Relaxed structures from a DFT study of Ru(C2H5)Cp(CO)2 adsorbed on Ru(0001) precovered with 10.1 H per nm²

They can include metastable forms and reference structures, such as a clean host or a free molecule. Learned potentials proposed many of the starting structures, and made any amorphous part.

A slab (C9H26O2Ru101), relaxed in rev-vdW-DF2 with the first 50 atoms held:
138
Lattice="13.5531 0 0 -6.7765 11.7373 0 0 0 27.5" pbc="T T F"
Ru 0 1.565 6
Ru 2.711 1.565 6
Ru 5.421 1.565 6
Ru 8.132 1.565 6
Ru 10.842 1.565 6
Ru -1.355 3.912 6
Ru 1.355 3.912 6
Ru 4.066 3.912 6
Ru 6.777 3.912 6
Ru 9.487 3.912 6
Ru -2.711 6.26 6
Ru 0 6.26 6
Ru 2.711 6.26 6
Ru 5.421 6.26 6
Ru 8.132 6.26 6
Ru -4.066 8.607 6
Ru -1.355 8.607 6
Ru 1.355 8.607 6
Ru 4.066 8.607 6
Ru 6.776 8.607 6
Ru -5.421 10.955 6
Ru -2.711 10.955 6
Ru 0 10.955 6
Ru 2.711 10.955 6
Ru 5.421 10.955 6
Ru 1.355 0.782 8.138
Ru 4.066 0.782 8.138
Ru 6.777 0.782 8.138
Ru 9.487 0.782 8.138
Ru 12.198 0.782 8.138
Ru 0 3.13 8.138
Ru 2.711 3.13 8.138
Ru 5.421 3.13 8.138
Ru 8.132 3.13 8.138
Ru 10.843 3.13 8.138
Ru -1.355 5.477 8.138
Ru 1.355 5.477 8.138
Ru 4.066 5.477 8.138
Ru 6.777 5.477 8.138
Ru 9.487 5.477 8.138
Ru -2.711 7.825 8.138
Ru 0 7.825 8.138
Ru 2.711 7.825 8.138
Ru 5.421 7.825 8.138
Ru 8.132 7.825 8.138
Ru -4.066 10.172 8.138
Ru -1.355 10.172 8.138
Ru 1.355 10.172 8.138
Ru 4.066 10.172 8.138
Ru 6.777 10.172 8.138
Ru 5.425 1.564 10.246
Ru 4.06 3.912 10.239
Ru 6.787 3.91 10.237
Ru 0.005 1.56 10.26
Ru 2.714 1.569 10.273
Ru 8.126 1.571 10.255
Ru 10.847 1.559 10.268
Ru -1.357 3.909 10.269
Ru 1.354 3.904 10.277
Ru 9.49 3.907 10.256
Ru 5.422 6.247 10.273
Ru -2.71 6.262 10.268
Ru 0.004 6.261 10.271
Ru 2.719 6.259 10.265
Ru 8.128 6.26 10.26
Ru -4.065 8.606 10.267
Ru -1.356 8.604 10.268
Ru 1.357 8.607 10.275
Ru 4.075 8.606 10.262
Ru 6.778 8.609 10.254
Ru -5.421 10.955 10.259
Ru -2.713 10.956 10.264
Ru 0.007 10.961 10.266
Ru 2.718 10.953 10.273
Ru 5.426 10.951 10.257
Ru 4.09 0.75 12.327
Ru 10.842 3.135 12.346
Ru 4.063 5.485 12.326
Ru 6.785 5.474 12.339
Ru 9.477 5.467 12.343
Ru 1.364 0.786 12.393
Ru 6.734 0.773 12.391
Ru 9.486 0.782 12.379
Ru 12.194 0.787 12.383
Ru 0.004 3.137 12.391
Ru 5.407 3.115 12.383
Ru 2.711 3.171 12.365
Ru 8.091 3.184 12.381
Ru -1.358 5.48 12.39
Ru 1.367 5.475 12.354
Ru -2.707 7.824 12.395
Ru -0.001 7.824 12.396
Ru 2.708 7.806 12.389
Ru 5.445 7.803 12.366
Ru 8.111 7.793 12.358
Ru 6.785 10.146 12.387
Ru -4.042 10.181 12.387
Ru -1.336 10.206 12.36
Ru 1.352 10.163 12.354
Ru 4.058 10.169 12.384
H 2.722 0.026 13.432
H 1.331 2.334 13.417
H 12.171 2.327 13.426
H 0.022 4.677 13.431
H 10.801 4.673 13.421
H -1.361 7.043 13.445
H 1.373 7.032 13.435
H 4.109 7.005 13.432
H 9.432 7.012 13.422
H -2.709 9.409 13.426
H -0.004 9.445 13.435
H 2.722 9.412 13.43
H 5.44 9.368 13.419
H 8.125 9.37 13.412
H -6.768 11.73 13.41
H 4.116 11.71 13.404
C 7.834 1.704 13.904
C 4.683 3.262 14.194
O 8.846 1.135 14.412
O 3.585 3.382 14.698
H 5.215 0.746 14.795
Ru 6.623 3.097 14.818
H 7.119 6.161 14.878
H 9.246 4.503 15.177
C 7.149 5.255 15.486
C 5.65 1.276 15.66
C 8.282 4.393 15.666
H 0.579 11.662 15.884
H 4.812 1.67 16.251
C 6.095 4.761 16.312
H 5.092 5.176 16.384
C 6.52 0.334 16.466
C 7.932 3.379 16.609
H -0.871 11.217 16.803
H 8.582 2.582 16.959
C 6.576 3.614 17.006
H 6.938 0.803 17.37
H 6.008 3.021 17.717

A slab (C9H26O2Ru101), relaxed in rev-vdW-DF2 with the first 50 atoms held:
138
Lattice="13.5531 0 0 -6.7765 11.7373 0 0 0 27.5" pbc="T T F"
Ru 0 1.565 6
Ru 2.711 1.565 6
Ru 5.421 1.565 6
Ru 8.132 1.565 6
Ru 10.842 1.565 6
Ru -1.355 3.912 6
Ru 1.355 3.912 6
Ru 4.066 3.912 6
Ru 6.777 3.912 6
Ru 9.487 3.912 6
Ru -2.711 6.26 6
Ru 0 6.26 6
Ru 2.711 6.26 6
Ru 5.421 6.26 6
Ru 8.132 6.26 6
Ru -4.066 8.607 6
Ru -1.355 8.607 6
Ru 1.355 8.607 6
Ru 4.066 8.607 6
Ru 6.776 8.607 6
Ru -5.421 10.955 6
Ru -2.711 10.955 6
Ru 0 10.955 6
Ru 2.711 10.955 6
Ru 5.421 10.955 6
Ru 1.355 0.782 8.138
Ru 4.066 0.782 8.138
Ru 6.777 0.782 8.138
Ru 9.487 0.782 8.138
Ru 12.198 0.782 8.138
Ru 0 3.13 8.138
Ru 2.711 3.13 8.138
Ru 5.421 3.13 8.138
Ru 8.132 3.13 8.138
Ru 10.843 3.13 8.138
Ru -1.355 5.477 8.138
Ru 1.355 5.477 8.138
Ru 4.066 5.477 8.138
Ru 6.777 5.477 8.138
Ru 9.487 5.477 8.138
Ru -2.711 7.825 8.138
Ru 0 7.825 8.138
Ru 2.711 7.825 8.138
Ru 5.421 7.825 8.138
Ru 8.132 7.825 8.138
Ru -4.066 10.172 8.138
Ru -1.355 10.172 8.138
Ru 1.355 10.172 8.138
Ru 4.066 10.172 8.138
Ru 6.777 10.172 8.138
Ru 4.061 3.912 10.249
Ru 4.062 8.604 10.25
Ru 5.412 10.954 10.25
Ru 2.706 1.548 10.266
Ru 0.019 1.556 10.278
Ru 5.422 1.567 10.267
Ru 8.137 1.563 10.258
Ru 10.849 1.565 10.27
Ru -1.35 3.906 10.269
Ru 1.351 3.915 10.256
Ru 6.774 3.905 10.266
Ru 9.488 3.914 10.267
Ru -2.704 6.26 10.26
Ru 0.009 6.259 10.263
Ru 2.714 6.26 10.255
Ru 5.415 6.264 10.27
Ru 8.134 6.261 10.258
Ru -4.065 8.614 10.258
Ru -1.357 8.61 10.255
Ru 1.357 8.607 10.265
Ru 6.775 8.603 10.256
Ru 2.712 10.949 10.267
Ru -5.402 10.97 10.275
Ru -2.723 10.959 10.256
Ru -0.009 10.955 10.272
Ru 12.194 0.781 12.345
Ru 2.717 3.188 12.334
Ru 5.429 3.171 12.323
Ru 1.354 5.474 12.35
Ru 4.091 5.461 12.328
Ru 5.43 7.817 12.35
Ru 8.142 7.793 12.336
Ru 6.72 10.143 12.316
Ru 4.07 10.172 12.35
Ru 6.777 0.791 12.385
Ru 9.489 0.781 12.389
Ru 0.004 3.128 12.351
Ru 8.119 3.145 12.392
Ru 10.847 3.126 12.391
Ru -1.371 5.488 12.389
Ru 6.78 5.482 12.356
Ru 9.487 5.482 12.354
Ru -2.723 7.828 12.353
Ru -0.025 7.837 12.382
Ru 2.722 7.811 12.388
Ru -1.37 10.172 12.353
Ru 1.355 10.178 12.39
Ru 1.354 0.787 12.47
Ru 4.066 0.81 12.453
Ru -4.067 10.146 12.472
H 5.456 0.026 13.39
H 8.129 0.008 13.434
H -1.325 2.329 13.419
H 9.482 2.349 13.425
H 6.757 2.36 13.427
H -2.712 4.715 13.431
H 0.04 4.676 13.421
H 8.12 4.701 13.428
H 1.363 7.036 13.409
H 4.07 7.035 13.417
H -1.376 7.053 13.44
H 6.774 7.067 13.429
H -0.009 9.381 13.425
H 2.727 9.372 13.418
H 4.105 11.709 13.426
H -4.051 8.549 13.457
C -5.503 10.844 13.908
C 3.04 1.799 14.02
O 3.081 2.974 14.449
O 7.063 10.248 14.421
Ru 2.762 0.05 14.867
H 0.527 1.634 14.86
H -1.905 9.529 14.975
C -2.45 10.217 15.618
H 5.653 0.294 15.658
C 0.991 1.14 15.723
H 0.325 0.325 16.034
C -2.031 11.533 15.993
H -4.284 9.039 16.149
C -3.692 9.944 16.263
H 1.958 2.924 16.526
C 1.23 2.156 16.82
C 3.756 0.346 16.851
H 0.277 2.679 17.017
C -4.052 11.089 17.017
H 3.788 1.326 17.317
H -4.944 11.188 17.627
H 1.549 1.712 17.774

A slab (C9H26O2Ru101), relaxed in rev-vdW-DF2 with the first 50 atoms held:
138
Lattice="13.5531 0 0 -6.7765 11.7373 0 0 0 27.5" pbc="T T F"
Ru 0 1.565 6
Ru 2.711 1.565 6
Ru 5.421 1.565 6
Ru 8.132 1.565 6
Ru 10.842 1.565 6
Ru -1.355 3.912 6
Ru 1.355 3.912 6
Ru 4.066 3.912 6
Ru 6.777 3.912 6
Ru 9.487 3.912 6
Ru -2.711 6.26 6
Ru 0 6.26 6
Ru 2.711 6.26 6
Ru 5.421 6.26 6
Ru 8.132 6.26 6
Ru -4.066 8.607 6
Ru -1.355 8.607 6
Ru 1.355 8.607 6
Ru 4.066 8.607 6
Ru 6.776 8.607 6
Ru -5.421 10.955 6
Ru -2.711 10.955 6
Ru 0 10.955 6
Ru 2.711 10.955 6
Ru 5.421 10.955 6
Ru 1.355 0.782 8.138
Ru 4.066 0.782 8.138
Ru 6.777 0.782 8.138
Ru 9.487 0.782 8.138
Ru 12.198 0.782 8.138
Ru 0 3.13 8.138
Ru 2.711 3.13 8.138
Ru 5.421 3.13 8.138
Ru 8.132 3.13 8.138
Ru 10.843 3.13 8.138
Ru -1.355 5.477 8.138
Ru 1.355 5.477 8.138
Ru 4.066 5.477 8.138
Ru 6.777 5.477 8.138
Ru 9.487 5.477 8.138
Ru -2.711 7.825 8.138
Ru 0 7.825 8.138
Ru 2.711 7.825 8.138
Ru 5.421 7.825 8.138
Ru 8.132 7.825 8.138
Ru -4.066 10.172 8.138
Ru -1.355 10.172 8.138
Ru 1.355 10.172 8.138
Ru 4.066 10.172 8.138
Ru 6.777 10.172 8.138
Ru 5.423 1.567 10.244
Ru 4.061 3.912 10.241
Ru 6.79 3.904 10.236
Ru 0.006 1.56 10.259
Ru 2.717 1.567 10.275
Ru 8.124 1.57 10.258
Ru 10.849 1.56 10.268
Ru -1.355 3.908 10.27
Ru 1.354 3.903 10.278
Ru 9.489 3.908 10.262
Ru 5.424 6.244 10.276
Ru -2.712 6.262 10.271
Ru 0.003 6.259 10.27
Ru 2.717 6.261 10.264
Ru 8.127 6.258 10.263
Ru -4.063 8.604 10.255
Ru -1.355 8.605 10.265
Ru 1.356 8.61 10.272
Ru 4.071 8.605 10.255
Ru 6.776 8.608 10.259
Ru -5.42 10.951 10.264
Ru -2.713 10.958 10.254
Ru 0.001 10.963 10.277
Ru 2.717 10.951 10.269
Ru 5.428 10.95 10.259
Ru 4.088 0.733 12.326
Ru 10.842 3.136 12.348
Ru 4.048 5.473 12.328
Ru 6.791 5.451 12.349
Ru -1.364 10.184 12.337
Ru 1.364 0.781 12.395
Ru 6.742 0.772 12.402
Ru 9.497 0.778 12.367
Ru 12.196 0.785 12.383
Ru 0.006 3.137 12.393
Ru 5.405 3.123 12.389
Ru 2.708 3.172 12.363
Ru 8.099 3.173 12.388
Ru -1.359 5.478 12.389
Ru 1.368 5.474 12.356
Ru 9.485 5.453 12.35
Ru -2.705 7.845 12.367
Ru -0.02 7.835 12.395
Ru 2.705 7.803 12.389
Ru 5.42 7.809 12.391
Ru 8.151 7.812 12.382
Ru -4.026 10.168 12.358
Ru 1.349 10.166 12.355
Ru 4.059 10.167 12.382
Ru 6.785 10.168 12.388
H 0.011 0.001 13.425
H 2.74 0.01 13.427
H 1.336 2.33 13.417
H 12.168 2.322 13.428
H 0.023 4.682 13.431
H 10.796 4.67 13.435
H 1.365 7.037 13.426
H 4.078 7.014 13.433
H 6.771 7.048 13.398
H 9.46 7.045 13.425
H -1.361 7.065 13.44
H -5.394 9.373 13.409
H -0.026 9.433 13.43
H 2.719 9.413 13.428
H 5.423 9.373 13.421
H 4.141 11.694 13.403
C 7.903 1.603 13.896
C 4.687 3.196 14.205
O 8.914 1.065 14.429
H 5.102 0.629 14.683
O 3.606 3.344 14.734
Ru 6.623 2.907 14.834
H 7.445 5.889 15.042
H 9.354 3.997 15.342
C 5.567 1.091 15.572
C 7.348 4.974 15.619
H 0.46 11.42 15.709
C 8.367 3.984 15.8
H 4.746 1.481 16.19
C 6.397 0.06 16.309
C 6.209 4.569 16.376
H 5.256 5.091 16.422
H -1.019 10.932 16.559
C 7.867 2.979 16.683
H 8.413 2.104 17.022
C 6.527 3.346 17.034
H 6.805 0.44 17.259
H 5.865 2.792 17.693

A slab (C9H26O2Ru101), relaxed in rev-vdW-DF2 with the first 50 atoms held:
138
Lattice="13.5531 0 0 -6.7765 11.7373 0 0 0 27.5" pbc="T T F"
Ru 0 1.565 6
Ru 2.711 1.565 6
Ru 5.421 1.565 6
Ru 8.132 1.565 6
Ru 10.842 1.565 6
Ru -1.355 3.912 6
Ru 1.355 3.912 6
Ru 4.066 3.912 6
Ru 6.777 3.912 6
Ru 9.487 3.912 6
Ru -2.711 6.26 6
Ru 0 6.26 6
Ru 2.711 6.26 6
Ru 5.421 6.26 6
Ru 8.132 6.26 6
Ru -4.066 8.607 6
Ru -1.355 8.607 6
Ru 1.355 8.607 6
Ru 4.066 8.607 6
Ru 6.776 8.607 6
Ru -5.421 10.955 6
Ru -2.711 10.955 6
Ru 0 10.955 6
Ru 2.711 10.955 6
Ru 5.421 10.955 6
Ru 1.355 0.782 8.138
Ru 4.066 0.782 8.138
Ru 6.777 0.782 8.138
Ru 9.487 0.782 8.138
Ru 12.198 0.782 8.138
Ru 0 3.13 8.138
Ru 2.711 3.13 8.138
Ru 5.421 3.13 8.138
Ru 8.132 3.13 8.138
Ru 10.843 3.13 8.138
Ru -1.355 5.477 8.138
Ru 1.355 5.477 8.138
Ru 4.066 5.477 8.138
Ru 6.777 5.477 8.138
Ru 9.487 5.477 8.138
Ru -2.711 7.825 8.138
Ru 0 7.825 8.138
Ru 2.711 7.825 8.138
Ru 5.421 7.825 8.138
Ru 8.132 7.825 8.138
Ru -4.066 10.172 8.138
Ru -1.355 10.172 8.138
Ru 1.355 10.172 8.138
Ru 4.066 10.172 8.138
Ru 6.777 10.172 8.138
Ru 4.063 8.605 10.25
Ru 2.707 1.548 10.266
Ru 0.02 1.556 10.279
Ru 5.422 1.562 10.256
Ru 8.139 1.563 10.253
Ru 10.851 1.565 10.269
Ru -1.35 3.906 10.271
Ru 1.351 3.917 10.255
Ru 4.067 3.912 10.259
Ru 6.774 3.907 10.264
Ru 9.486 3.913 10.271
Ru -2.705 6.26 10.26
Ru 0.008 6.259 10.265
Ru 2.71 6.262 10.25
Ru 5.413 6.264 10.274
Ru 8.133 6.26 10.254
Ru -4.065 8.613 10.256
Ru -1.358 8.611 10.256
Ru 1.355 8.609 10.264
Ru 6.774 8.6 10.256
Ru 2.712 10.947 10.266
Ru -5.4 10.97 10.274
Ru -2.726 10.96 10.26
Ru -0.01 10.958 10.276
Ru 5.41 10.956 10.25
Ru 12.194 0.782 12.345
Ru 5.454 3.13 12.321
Ru 2.71 3.185 12.333
Ru 4.063 5.469 12.349
Ru 5.432 7.835 12.349
Ru 8.135 7.793 12.335
Ru 6.719 10.145 12.315
Ru 6.781 0.818 12.355
Ru 9.473 0.79 12.389
Ru 0.006 3.128 12.352
Ru 8.116 3.119 12.363
Ru 10.848 3.128 12.391
Ru -1.372 5.488 12.389
Ru 1.357 5.473 12.351
Ru 6.793 5.466 12.384
Ru 9.491 5.478 12.354
Ru -2.724 7.827 12.351
Ru -0.024 7.838 12.382
Ru 2.726 7.815 12.386
Ru -1.367 10.172 12.355
Ru 1.349 10.175 12.39
Ru 4.071 10.171 12.351
Ru 1.357 0.785 12.47
Ru 4.08 0.822 12.462
Ru -4.069 10.143 12.47
H 5.46 0.049 13.385
H 8.126 0.023 13.427
H -1.326 2.329 13.42
H 9.468 2.338 13.429
H -2.715 4.713 13.434
H 0.041 4.679 13.419
H 5.411 4.677 13.412
H 8.123 4.697 13.425
H 1.365 7.037 13.404
H 4.055 7.048 13.419
H -1.378 7.053 13.44
H 6.79 7.072 13.428
H -0.01 9.386 13.43
H 2.724 9.378 13.417
H 4.097 11.711 13.418
H -4.051 8.544 13.454
C -5.504 10.84 13.909
C 3.019 1.792 14.026
O 7.06 10.244 14.421
O 3.018 2.966 14.453
Ru 2.761 0.036 14.869
H 0.538 1.639 14.877
H -1.903 9.512 14.963
C -2.449 10.196 15.609
H 5.655 0.27 15.668
C 0.994 1.128 15.734
H 0.319 0.316 16.032
C -2.029 11.507 15.997
H -4.287 9.016 16.122
C -3.694 9.919 16.247
H 1.977 2.89 16.569
C 1.239 2.125 16.847
C 3.756 0.314 16.857
H 0.291 2.656 17.045
C -4.054 11.057 17.011
H 3.79 1.289 17.333
H -4.948 11.151 17.621
H 1.546 1.664 17.798

A slab (C9H26O2Ru101), relaxed in rev-vdW-DF2 with the first 50 atoms held:
138
Lattice="13.5531 0 0 -6.7765 11.7373 0 0 0 27.5" pbc="T T F"
Ru 0 1.565 6
Ru 2.711 1.565 6
Ru 5.421 1.565 6
Ru 8.132 1.565 6
Ru 10.842 1.565 6
Ru -1.355 3.912 6
Ru 1.355 3.912 6
Ru 4.066 3.912 6
Ru 6.777 3.912 6
Ru 9.487 3.912 6
Ru -2.711 6.26 6
Ru 0 6.26 6
Ru 2.711 6.26 6
Ru 5.421 6.26 6
Ru 8.132 6.26 6
Ru -4.066 8.607 6
Ru -1.355 8.607 6
Ru 1.355 8.607 6
Ru 4.066 8.607 6
Ru 6.776 8.607 6
Ru -5.421 10.955 6
Ru -2.711 10.955 6
Ru 0 10.955 6
Ru 2.711 10.955 6
Ru 5.421 10.955 6
Ru 1.355 0.782 8.138
Ru 4.066 0.782 8.138
Ru 6.777 0.782 8.138
Ru 9.487 0.782 8.138
Ru 12.198 0.782 8.138
Ru 0 3.13 8.138
Ru 2.711 3.13 8.138
Ru 5.421 3.13 8.138
Ru 8.132 3.13 8.138
Ru 10.843 3.13 8.138
Ru -1.355 5.477 8.138
Ru 1.355 5.477 8.138
Ru 4.066 5.477 8.138
Ru 6.777 5.477 8.138
Ru 9.487 5.477 8.138
Ru -2.711 7.825 8.138
Ru 0 7.825 8.138
Ru 2.711 7.825 8.138
Ru 5.421 7.825 8.138
Ru 8.132 7.825 8.138
Ru -4.066 10.172 8.138
Ru -1.355 10.172 8.138
Ru 1.355 10.172 8.138
Ru 4.066 10.172 8.138
Ru 6.777 10.172 8.138
Ru -0.005 1.57 10.255
Ru 2.711 1.561 10.258
Ru 5.424 1.563 10.264
Ru 8.135 1.57 10.267
Ru 10.845 1.558 10.267
Ru -1.35 3.913 10.26
Ru 1.366 3.91 10.253
Ru 4.065 3.914 10.27
Ru 6.776 3.914 10.273
Ru 9.49 3.91 10.262
Ru -2.711 6.256 10.273
Ru -0.001 6.261 10.26
Ru 2.708 6.261 10.263
Ru 5.426 6.255 10.261
Ru 8.135 6.262 10.258
Ru -4.066 8.608 10.268
Ru -1.355 8.608 10.266
Ru 1.361 8.608 10.27
Ru 4.071 8.602 10.262
Ru 6.769 8.609 10.262
Ru 0.001 10.95 10.259
Ru -5.419 10.957 10.257
Ru -2.711 10.958 10.274
Ru 2.714 10.954 10.257
Ru 5.429 10.952 10.261
Ru 1.339 0.784 12.337
Ru 0.023 3.131 12.337
Ru 2.71 3.106 12.343
Ru 6.793 5.495 12.349
Ru 5.434 7.809 12.344
Ru 8.109 7.827 12.338
Ru 6.808 10.16 12.344
Ru 4.049 0.823 12.369
Ru 6.789 0.775 12.368
Ru 9.461 0.765 12.364
Ru 12.241 0.779 12.364
Ru 5.41 3.13 12.367
Ru 8.132 3.138 12.378
Ru 10.858 3.148 12.39
Ru -1.335 5.468 12.364
Ru 1.349 5.455 12.362
Ru 4.075 5.497 12.367
Ru 9.455 5.479 12.36
Ru -2.729 7.834 12.394
Ru 0.005 7.801 12.393
Ru 2.737 7.81 12.367
Ru -4.095 10.171 12.366
Ru -1.339 10.183 12.392
Ru 1.357 10.201 12.367
Ru 4.069 10.172 12.393
H 2.661 0.032 13.421
H 5.429 0.014 13.418
H -1.308 2.349 13.418
H 6.754 2.328 13.414
H 9.516 2.333 13.396
H 2.687 4.676 13.409
H 5.401 4.704 13.411
H 10.831 4.67 13.421
H -1.342 7.037 13.426
H 1.359 7.014 13.421
H 9.448 7.044 13.423
H -2.727 9.393 13.42
H 0.008 9.401 13.42
H 2.732 9.403 13.421
H 5.439 9.385 13.414
H 4.075 11.718 13.408
H 8.417 3.693 14.796
H 6.88 5.64 14.963
H 8.595 0.999 15.506
H 11.244 1.498 15.474
H 8.441 6.107 15.665
C 8.002 3.967 15.793
C 7.588 5.423 15.796
H 7.132 3.314 15.973
O -2.191 5.521 16.198
C 9.217 1.194 16.379
C 10.611 1.472 16.357
C 10.637 4.691 16.561
H 7.066 5.705 16.724
Ru 9.528 3.325 17.175
C 8.767 1.251 17.732
C 11.043 1.681 17.713
H 12.058 1.901 18.031
H 7.755 1.064 18.08
C 8.801 4.455 18.46
C 9.909 1.547 18.555
O 8.37 5.122 19.305
H 9.902 1.649 19.637

A slab (C9H26O2Ru101), relaxed in rev-vdW-DF2 with the first 50 atoms held:
138
Lattice="13.5531 0 0 -6.7765 11.7373 0 0 0 27.5" pbc="T T F"
Ru 0 1.565 6
Ru 2.711 1.565 6
Ru 5.421 1.565 6
Ru 8.132 1.565 6
Ru 10.842 1.565 6
Ru -1.355 3.912 6
Ru 1.355 3.912 6
Ru 4.066 3.912 6
Ru 6.776 3.912 6
Ru 9.487 3.912 6
Ru -2.711 6.26 6
Ru 0 6.26 6
Ru 2.711 6.26 6
Ru 5.421 6.26 6
Ru 8.132 6.26 6
Ru -4.066 8.607 6
Ru -1.355 8.607 6
Ru 1.355 8.607 6
Ru 4.066 8.607 6
Ru 6.776 8.607 6
Ru -5.421 10.955 6
Ru -2.711 10.955 6
Ru 0 10.955 6
Ru 2.711 10.955 6
Ru 5.421 10.955 6
Ru 1.355 0.782 8.138
Ru 4.066 0.782 8.138
Ru 6.776 0.782 8.138
Ru 9.487 0.782 8.138
Ru 12.198 0.782 8.138
Ru 0 3.13 8.138
Ru 2.711 3.13 8.138
Ru 5.421 3.13 8.138
Ru 8.132 3.13 8.138
Ru 10.842 3.13 8.138
Ru -1.355 5.477 8.138
Ru 1.355 5.477 8.138
Ru 4.066 5.477 8.138
Ru 6.776 5.477 8.138
Ru 9.487 5.477 8.138
Ru -2.711 7.825 8.138
Ru 0 7.825 8.138
Ru 2.711 7.825 8.138
Ru 5.421 7.825 8.138
Ru 8.132 7.825 8.138
Ru -4.066 10.172 8.138
Ru -1.355 10.172 8.138
Ru 1.355 10.172 8.138
Ru 4.066 10.172 8.138
Ru 6.776 10.172 8.138
Ru -0.005 1.57 10.255
Ru 2.71 1.561 10.258
Ru 5.424 1.563 10.264
Ru 8.135 1.569 10.267
Ru 10.844 1.557 10.268
Ru -1.351 3.913 10.26
Ru 1.366 3.91 10.254
Ru 4.064 3.914 10.27
Ru 6.776 3.913 10.273
Ru 9.489 3.91 10.263
Ru -2.712 6.255 10.273
Ru -0.002 6.261 10.261
Ru 2.707 6.26 10.263
Ru 5.426 6.255 10.262
Ru 8.135 6.261 10.258
Ru -4.066 8.607 10.268
Ru -1.355 8.607 10.266
Ru 1.361 8.607 10.27
Ru 4.071 8.602 10.262
Ru 6.769 8.608 10.262
Ru 0 10.949 10.259
Ru -5.419 10.957 10.257
Ru -2.711 10.958 10.274
Ru 2.714 10.953 10.257
Ru 5.428 10.952 10.262
Ru 1.339 0.784 12.337
Ru 0.022 3.13 12.338
Ru 2.71 3.106 12.343
Ru 6.793 5.495 12.35
Ru 5.433 7.808 12.345
Ru 8.109 7.827 12.339
Ru 6.808 10.159 12.344
Ru 4.049 0.822 12.369
Ru 6.787 0.774 12.367
Ru 9.461 0.765 12.363
Ru 12.241 0.779 12.365
Ru 5.408 3.13 12.367
Ru 8.131 3.138 12.379
Ru 10.858 3.147 12.391
Ru -1.336 5.468 12.364
Ru 1.349 5.455 12.362
Ru 4.075 5.497 12.367
Ru 9.456 5.478 12.361
Ru -2.729 7.833 12.394
Ru 0.005 7.8 12.393
Ru 2.736 7.81 12.367
Ru -4.095 10.171 12.366
Ru -1.339 10.182 12.392
Ru 1.357 10.201 12.367
Ru 4.069 10.171 12.393
H 2.661 0.032 13.421
H 5.43 0.014 13.419
H -1.311 2.347 13.423
H 6.747 2.322 13.409
H 9.52 2.331 13.397
H 2.687 4.675 13.41
H 5.402 4.704 13.412
H 10.83 4.67 13.422
H -1.342 7.036 13.427
H 1.359 7.013 13.421
H 9.447 7.044 13.424
H -2.727 9.392 13.42
H 0.009 9.401 13.42
H 2.732 9.404 13.421
H 5.438 9.384 13.414
H 4.076 11.717 13.405
H 8.355 3.611 14.774
H 6.935 5.646 14.942
H 8.401 0.895 15.371
H 11.07 1.214 15.558
H 8.5 5.996 15.699
C 7.922 3.886 15.765
C 7.602 5.365 15.791
H 7.006 3.286 15.893
C 8.963 1.026 16.295
O -2.189 5.183 16.288
C 10.37 1.207 16.39
C 10.573 4.402 16.62
H 7.073 5.659 16.71
Ru 9.352 3.109 17.177
C 8.412 1.08 17.611
C 10.708 1.349 17.78
H 7.366 0.955 17.875
H 11.707 1.489 18.183
C 9.503 1.273 18.527
C 8.669 4.264 18.464
O 8.26 4.945 19.309
H 9.418 1.348 19.608
